Relaxed structures from a DFT study of the aqueous equilibrium [HfF3(OH)3]²⁻ + HF ⇌ [HfF4(OH)2]²⁻ + H2O

They can include metastable forms and fragments. Learned potentials proposed many of the starting structures.

A dissolved species (4 F, 2 H, 1 Hf and 2 O atoms, charge -2, singlet), relaxed in B3LYP-D4 in a continuum of water:
9
pbc="F F F"
Hf -0.039 0.283 -0.179
F 1.252 1.659 0.6
F -1.443 -0.97 -0.978
F 0.831 0.462 -2.038
F -1.255 1.858 -0.719
O 1.276 -1.287 0.198
O -0.897 0.089 1.697
H 1.906 -1.584 -0.471
H -1.631 -0.51 1.889

A dissolved species (4 F, 2 H, 1 Hf and 2 O atoms, charge -2, singlet), relaxed in B3LYP-D4 in a continuum of water:
9
pbc="F F F"
Hf 0.168 0.089 -0.416
F -1.388 1.1 -1.267
F 0.548 -0.894 -2.179
F 1.826 -0.784 0.399
F 1.396 1.611 -1.073
O -1.037 -1.541 0.076
O -0.23 1.064 1.371
H -1.54 -1.534 0.901
H 0.257 0.889 2.187

A dissolved species (4 F, 2 H, 1 Hf and 2 O atoms, charge -2, singlet), relaxed in B3LYP-D4 in a continuum of water:
9
pbc="F F F"
Hf -0.026 -0.256 -0.068
F -0.568 -0.8 1.832
F 0.484 0.057 -2.027
F -1.56 -1.447 -0.749
F 1.202 -1.908 -0.095
O 1.519 0.943 0.617
O -1.264 1.408 -0.032
H 2.405 0.615 0.821
H -2.192 1.388 -0.301

A dissolved species (4 F, 2 H, 1 Hf and 2 O atoms, charge -2, singlet), relaxed in B3LYP-D4 in a continuum of water:
9
pbc="F F F"
Hf 0.054 0.035 0.114
F -0.623 0.625 1.945
F -1.861 0.039 -0.599
F 1.976 0.211 0.772
F 0.719 -0.735 -1.659
O 0.253 2.001 -0.587
O -0.133 -1.93 0.818
H -0.464 2.441 -1.062
H 0.079 -2.688 0.256

A dissolved species (4 F, 2 H, 1 Hf and 2 O atoms, charge -2, singlet), relaxed in B3LYP-D4 in a continuum of water:
9
pbc="F F F"
Hf 0.235 0.232 -0.085
F 0.941 -1.488 -0.935
F -0.411 2.033 0.627
F 1.208 1.269 -1.575
F 1.975 0.383 1.007
O -0.598 -0.801 1.521
O -1.527 0.077 -1.165
H -0.072 -1.01 2.304
H -1.751 -0.696 -1.7

A dissolved species (4 F, 2 H, 1 Hf and 2 O atoms, charge -2, singlet), relaxed in B3LYP-D4 in a continuum of water:
9
pbc="F F F"
Hf -0.252 -0.276 0.254
F -0.023 -1.689 1.729
F -2.161 -0.999 -0.042
F -1.059 1.047 1.583
F 0.4 -1.641 -1.12
O -0.47 1.154 -1.234
O 1.69 0.323 0.72
H -0.209 1.003 -2.152
H 2.084 1.078 0.262

A dissolved species (4 F, 2 H, 1 Hf and 2 O atoms, charge -2, singlet), relaxed in B3LYP-D4 in a continuum of water:
9
pbc="F F F"
Hf -0.164 -0.314 0.202
F -2.072 0.372 -0.087
F -0.855 -1.235 1.905
F 1.64 -1.218 0.554
F -0.673 -1.958 -0.925
O 0.362 1.353 1.317
O 0.536 0.631 -1.513
H 0.76 2.146 0.934
H 0.467 0.223 -2.386

A dissolved species with 12 outer waters (4 F, 26 H, 1 Hf and 14 O atoms, charge -2, singlet), relaxed in B3LYP-D4 in a continuum of water:
45
pbc="F F F"
Hf -0.793 -0.639 -0.635
F -0.861 -1.302 1.327
F -0.718 -0.278 -2.636
F -2.451 -1.823 -0.939
F 0.345 -2.339 -1.002
O 0.856 0.513 -0.207
O -2.071 0.964 -0.276
H 1.799 0.257 -0.318
H -3.021 0.783 -0.188
O -4.511 -0.874 0.679
H -3.846 -1.293 0.096
H -4.005 -0.65 1.491
O 3.541 -0.22 -0.398
H 4.015 0.218 0.325
H 3.354 -1.135 -0.066
O -1.811 3.454 -1.285
H -2.114 4.052 -0.586
H -1.947 2.539 -0.915
O 0.911 1.628 -3.719
H 0.975 2.217 -2.929
H 0.302 0.92 -3.417
O 0.938 3.017 -1.319
H 0.921 2.138 -0.862
H -0.004 3.302 -1.298
O 0.974 1.56 2.293
H 0.94 1.151 1.386
H 1.137 0.817 2.892
O 3.346 0.381 -3.986
H 2.472 0.838 -3.906
H 3.582 0.468 -4.921
O -2.844 -0.302 2.924
H -2.559 0.634 2.81
H -2.13 -0.789 2.464
O 2.7 -2.694 0.386
H 1.923 -2.653 -0.208
H 2.3 -2.543 1.275
O -1.75 2.183 2.183
H -0.793 2.026 2.353
H -1.867 1.822 1.27
O 1.268 -2.204 2.72
H 1.601 -1.48 3.272
H 0.479 -1.833 2.264
O -0.339 -4.624 0.401
H -0.134 -4.385 1.317
H -0.111 -3.821 -0.111

A dissolved species with 12 outer waters (4 F, 26 H, 1 Hf and 14 O atoms, charge -2, singlet), relaxed in B3LYP-D4 in a continuum of water:
45
pbc="F F F"
Hf -0.687 -1.083 -1.16
F -1.352 -1.678 0.708
F -0.103 -0.73 -3.086
F -2.362 -2.014 -1.933
F 0.274 -2.898 -1.264
O 0.958 -0.16 -0.386
O -1.79 0.699 -1.052
H 1.898 -0.403 -0.497
H -2.696 0.691 -1.397
O -2.562 1.773 1.379
H -1.771 1.827 1.957
H -2.216 1.431 0.518
O 1.004 1.731 -3.506
H 0.599 0.841 -3.425
H 0.483 2.284 -2.882
O -0.06 -0.969 2.991
H -0.553 -1.22 2.182
H -0.028 0.015 2.967
O 3.578 1.261 -2.541
H 2.653 1.423 -2.841
H 3.528 0.481 -1.955
O -0.137 1.803 2.788
H 0.398 2.09 1.995
H 0.104 2.403 3.51
O -0.559 3.016 -1.574
H -1.203 3.719 -1.745
H -1.091 2.19 -1.392
O -4.748 -1.058 -0.932
H -3.933 -1.419 -1.34
H -4.485 -0.9 0.002
O 3.698 -0.929 -0.687
H 3.388 -1.84 -0.437
H 4.204 -0.616 0.078
O 2.601 -3.287 0.087
H 2.421 -3.002 1.015
H 1.741 -3.204 -0.38
O 1.18 2.342 0.52
H 1.127 1.4 0.188
H 0.598 2.817 -0.109
O -3.737 -0.718 1.704
H -3.419 0.217 1.699
H -2.934 -1.21 1.439
O 2.277 -2.321 2.652
H 1.441 -1.803 2.793
H 2.274 -2.994 3.349
